Relaxed surfaces of BaSc2Te2O (P4/mmm)

Miller indices refer to the conventional cell with roughly a = 4.2 Å, c = 8.3 Å. A slab's termination, or an adsorbate's site, needn't be the most stable one. Unless it was free, the lattice is the bulk crystal's, which may come from another functional.

A (001) slab (4 Ba, 4 O, 8 Sc and 8 Te atoms), relaxed in r2SCAN:
24
Lattice="4.3021 0 0 0 8.6042 0 0 0 32.2073" pbc="T T F"
Ba 0 0 8.466
Te 2.151 2.218 9.904
Te 2.151 6.387 9.904
O 0 0 11.945
Sc 2.151 0 11.969
Sc 0 2.162 11.993
Sc 2.151 4.302 12.031
Sc 0 6.442 11.993
O 0 4.302 12.09
Te 2.151 2.117 14.135
Te 2.151 6.487 14.135
Ba 0 0 16.132
Ba 0 4.302 16.075
Te 2.151 2.185 18.074
Te 2.151 6.419 18.074
O 0 0 20.117
Sc 2.151 0 20.177
Sc 0 2.14 20.216
Sc 2.151 4.302 20.24
Sc 0 6.464 20.216
O 0 4.302 20.265
Te 2.151 2.084 22.305
Te 2.151 6.52 22.305
Ba 0 4.302 23.743

A (001) slab with Sc2Te2O beyond the crystal's formula (2 Ba, 3 O, 6 Sc and 6 Te atoms, net moment 0.9 μB), relaxed in r2SCAN:
17
Lattice="4.3021 0 0 0 4.3021 0 0 0 36.4634" pbc="T T F"
Te 2.151 2.151 8.065
Sc 2.151 0 10.011
Sc 0 2.151 10.011
O 0 0 10.184
Te 2.151 2.151 12.188
Ba 0 0 14.127
Te 2.151 2.151 16.105
O 0 0 18.232
Sc 2.151 0 18.232
Sc 0 2.151 18.232
Te 2.151 2.151 20.359
Ba 0 0 22.336
Te 2.151 2.151 24.275
O 0 0 26.279
Sc 2.151 0 26.452
Sc 0 2.151 26.452
Te 2.151 2.151 28.398

A (001) slab with Sc4Te2O2 beyond the crystal's formula (4 Ba, 6 O, 12 Sc and 10 Te atoms, net moment 1.9 μB), relaxed in r2SCAN:
32
Lattice="6.0841 0 0 0 6.0841 0 0 0 36.4634" pbc="T T F"
Te 3.042 0 8.013
O 0 0 9.991
Sc 1.506 1.536 9.979
Sc 4.578 1.536 9.979
O 3.042 3.042 9.991
Sc 1.506 4.548 9.979
Sc 4.578 4.548 9.979
Te 3.042 0 12.115
Te 0 3.042 12.165
Ba 0 0 14.161
Ba 3.042 3.042 14.161
Te 3.042 0 16.093
Te 0 3.042 16.111
O 0 0 18.232
Sc 1.523 1.519 18.232
Sc 4.561 1.519 18.232
O 3.042 3.042 18.232
Sc 1.523 4.565 18.232
Sc 4.561 4.565 18.232
Te 3.042 0 20.37
Te 0 3.042 20.352
Ba 0 0 22.303
Ba 3.042 3.042 22.303
Te 3.042 0 24.348
Te 0 3.042 24.299
O 0 0 26.473
Sc 1.506 1.536 26.485
Sc 4.578 1.536 26.485
O 3.042 3.042 26.473
Sc 1.506 4.548 26.485
Sc 4.578 4.548 26.485
Te 3.042 0 28.45
